Relaxed structures from a DFT study of interstitial H in amorphous In-Zn oxide (In:Zn = 1:2)

They can include metastable forms and reference structures, such as a clean host or a free molecule. Learned potentials proposed many of the starting structures, and made any amorphous part.

A periodic cell (In24O84Zn48), relaxed in r2SCAN:
156
Lattice="12.4766 0 0 0 12.4766 0 0 0 12.4766" pbc="T T T"
Zn 2.713 7.828 0.022
O 9.563 9.132 0.076
O 8.709 0.569 0.166
O 11.257 11.446 0.198
O 2.821 9.797 0.297
In 0.838 10.595 0.566
In 6.575 12.429 0.56
O 9.341 6.473 0.74
O 12.016 6.483 0.676
O 11.751 2.206 0.816
In 7.367 9.129 0.782
Zn 10.635 5.12 0.978
Zn 9.367 2.296 1.096
O 1.583 4.479 1.205
Zn 10.767 7.965 1.317
O 4.489 12.192 1.325
In 7.469 5.789 1.359
In 9.667 11.644 1.516
O 4.508 3.04 1.553
O 0.112 8.959 1.647
In 3.541 5.01 1.656
O 2.978 7.104 1.793
Zn 0.951 7.092 1.878
O 5.477 9.425 1.945
Zn 3.79 10.433 1.885
O 7.802 10.868 1.924
O 5.487 5.7 1.972
O 8.102 3.8 2.054
In 0.201 3.433 2.214
Zn 6.337 3.008 2.362
O 6.72 1.033 2.489
O 7.388 7.694 2.534
O 0.818 11.697 2.477
O 9.878 1.089 2.602
In 5.056 7.579 2.694
O 11.02 4.571 2.827
Zn 5.196 0.062 3.218
In 11.809 0.468 3.276
O 10.645 7.913 3.321
O 0.866 1.95 3.409
Zn 3.743 2.554 3.389
Zn 11.948 9.581 3.404
O 10.633 11.055 3.378
Zn 6.97 9.992 3.483
Zn 9.228 4.037 3.646
Zn 8.193 1.04 3.693
O 3.105 4.358 3.689
O 3.054 10.067 3.654
O 0.915 6.923 3.844
Zn 8.785 7.595 3.853
Zn 2.104 11.855 3.897
O 3.588 0.762 4.061
O 5.633 3.292 4.158
In 11.359 6.216 4.422
Zn 1.974 8.544 4.393
O 4.734 6.87 4.541
O 5.841 11.14 4.519
Zn 4.886 4.964 4.603
Zn 1.756 5.321 4.57
O 9.184 5.77 4.622
O 8.228 9.234 4.812
O 8.629 2.654 4.866
Zn 9.466 10.766 4.935
O 0.455 9.604 5.122
Zn 0.646 2.524 5.223
O 0.016 4.447 5.235
Zn 4.324 10.171 5.199
O 11.622 1.099 5.348
O 8.419 12.384 5.285
Zn 6.752 2.873 5.67
Zn 9.749 1.371 5.81
O 1.696 12.104 5.902
O 3.207 8.875 6.15
In 3.743 0.937 6.186
O 5.781 1.359 6.327
O 2.285 2.545 6.285
O 2.357 5.974 6.279
Zn 8.539 5.286 6.38
Zn 4.258 6.874 6.399
O 11.419 7.134 6.404
Zn 11.514 9.052 6.429
Zn 12.184 12.05 6.428
In 6.625 11.963 6.502
Zn 7.601 8.722 6.569
O 10.683 10.787 6.554
O 4.752 4.88 6.663
O 4.429 11.422 6.812
Zn 2.964 4.231 7.012
Zn 11.787 4.231 7.002
In 1.839 10.287 6.96
O 7.372 3.933 7.219
O 5.858 7.927 7.211
O 8.557 7.071 7.322
In 1.011 7.035 7.354
O 7.812 10.485 7.477
O 9.985 4.46 7.552
O 9.699 1.089 7.735
Zn 1.426 1.404 7.778
O 0.445 8.967 7.912
Zn 9.465 11.551 7.894
O 0.037 2.755 8.118
Zn 8.838 2.903 8.057
Zn 4.294 8.764 8.116
Zn 5.723 4.335 8.251
O 3.246 1.069 8.37
O 12.363 5.672 8.444
In 10.327 6.449 8.435
O 0.233 12.404 8.376
O 2.821 7.564 8.55
Zn 11.333 1.317 8.772
In 7.028 7.091 8.818
In 4.297 11.765 8.939
O 6.432 12.338 8.864
O 2.694 4.33 9.008
O 2.46 10.525 8.977
Zn 0.775 4.146 9.258
O 5.24 9.818 9.376
Zn 3.499 2.57 9.539
O 5.472 5.931 9.523
O 5.385 3.058 9.668
Zn 1.401 8.81 9.723
In 7.275 10.504 9.657
O 8.07 8.588 9.821
Zn 6.495 1.464 9.857
O 8.361 2.296 9.867
O 8.582 5.772 9.862
O 9.376 11.354 9.916
In 3.323 6.191 10.021
Zn 1.135 11.618 9.99
O 10.878 7.466 10.27
O 11.131 1.393 10.667
Zn 9.274 0.736 10.798
O 0.243 9.996 10.849
In 8.17 4.037 10.934
O 1.616 7.245 10.966
In 10.678 10.096 11.039
O 4.171 11.874 10.982
O 0.274 4.415 11.078
Zn 12.343 6.463 11.228
In 9.005 7.352 11.295
O 4.317 7.802 11.375
In 4.574 9.893 11.42
O 3.048 2.295 11.454
Zn 11.427 3.122 11.504
Zn 5.595 6.297 11.555
O 6.228 1.546 11.791
O 3.73 5.021 11.838
O 6.625 10.569 11.818
O 1.395 12.336 11.834
In 4.998 3.195 11.935
Zn 1.96 3.839 11.91
O 6.615 4.624 12.108
Zn 12.185 0.681 12.212
O 7.056 7.355 12.235
Zn 3.268 0.468 12.271
O 9.763 3.761 12.254
